Relaxed structures: P42/nmc HfO2(001) on I4/mmm Ca2ZnN2(001)

1 cell of HfO2(001) on 1 of Ca2ZnN2(001), with [010] along [010]; the film is strained by +0.0% and +0.0% in the plane and +0.2% along its normal. The learned potential PET-MAD placed the film on the substrate, for up to three pairs of terminations. DFT then relaxed up to 6 Å on each side of the interface, with the rest of the substrate held and the rest of the film rigid, and the same atoms of each slab alone.

The interface (8 Ca, 7 Hf, 8 N, 14 O and 4 Zn atoms), relaxed in r2SCAN+rVV10:
41
Lattice="3.5633 0 0 0 3.5633 0 0 0 56" pbc="T T F"
Ca 0.001 0.002 6.616
N 1.78 1.784 6.858
Zn 1.783 1.784 8.685
N 1.784 1.78 10.505
Ca 0 3.562 10.707
Ca 1.782 1.782 12.874
N 0 0 13.087
Zn 0 0 14.913
N 0 0 16.739
Ca 1.782 1.782 16.952
Ca 0 0 19.139
N 1.782 1.782 19.351
Zn 1.782 1.782 21.178
N 1.782 1.782 23.004
Ca 0 0 23.217
Ca 1.781 1.775 25.4
N 0 3.556 25.607
Zn 3.549 3.528 27.431
N 3.533 3.494 29.254
Ca 1.758 1.722 29.42
O 1.854 1.707 31.713
Hf 1.906 3.497 32.627
O 0.125 3.454 33.56
O 1.909 1.619 34.293
Hf 0.127 1.497 35.267
O 0.121 3.29 36.266
O 1.902 1.501 36.855
Hf 1.905 3.283 37.869
O 0.123 3.282 38.906
O 1.906 1.501 39.412
Hf 0.124 1.5 40.45
O 0.125 3.283 41.487
O 1.905 1.501 41.992
Hf 1.905 3.283 43.03
O 0.124 3.284 44.042
O 1.907 1.501 44.641
Hf 0.123 1.495 45.64
O 0.144 3.277 46.613
O 1.932 1.495 47.346
Hf 1.929 3.277 48.279
O 0.148 3.279 49.223

The slab of I4/mmm Ca2ZnN2(001) alone (8 Ca, 8 N and 4 Zn atoms), relaxed in r2SCAN+rVV10:
20
Lattice="3.5633 0 0 0 3.5633 0 0 0 36" pbc="T T F"
Ca 0.001 0.002 6.57
N 1.78 1.784 6.812
Zn 1.783 1.784 8.639
N 1.784 1.78 10.458
Ca 0 3.562 10.661
Ca 1.782 1.782 12.828
N 0 0 13.04
Zn 0 0 14.866
N 0 0 16.693
Ca 1.782 1.782 16.905
Ca 0 0 19.092
N 1.782 1.782 19.305
Zn 1.782 1.782 21.131
N 1.782 1.782 22.958
Ca 0 0 23.17
Ca 1.782 1.782 25.341
N 0.001 0 25.556
Zn 0.003 0 27.376
N 0.004 0.002 29.201
Ca 1.786 1.781 29.412

The strained slab of P42/nmc HfO2(001) alone (7 Hf and 14 O atoms), relaxed in r2SCAN+rVV10:
21
Lattice="3.5633 0 0 0 3.5633 0 0 0 30.72" pbc="T T F"
O 1.862 1.558 6.6
Hf 1.863 3.349 7.539
O 0.082 3.313 8.471
O 1.864 1.501 9.204
Hf 0.085 1.458 10.174
O 0.067 3.245 11.173
O 1.85 1.461 11.769
Hf 1.891 3.243 12.781
O 0.108 3.242 13.819
O 1.891 1.46 14.324
Hf 0.109 1.46 15.362
O 0.11 3.242 16.4
O 1.89 1.46 16.905
Hf 1.891 3.243 17.942
O 0.109 3.243 18.955
O 1.892 1.461 19.554
Hf 0.108 1.454 20.553
O 0.13 3.237 21.526
O 1.917 1.455 22.259
Hf 1.914 3.237 23.192
O 0.133 3.239 24.135
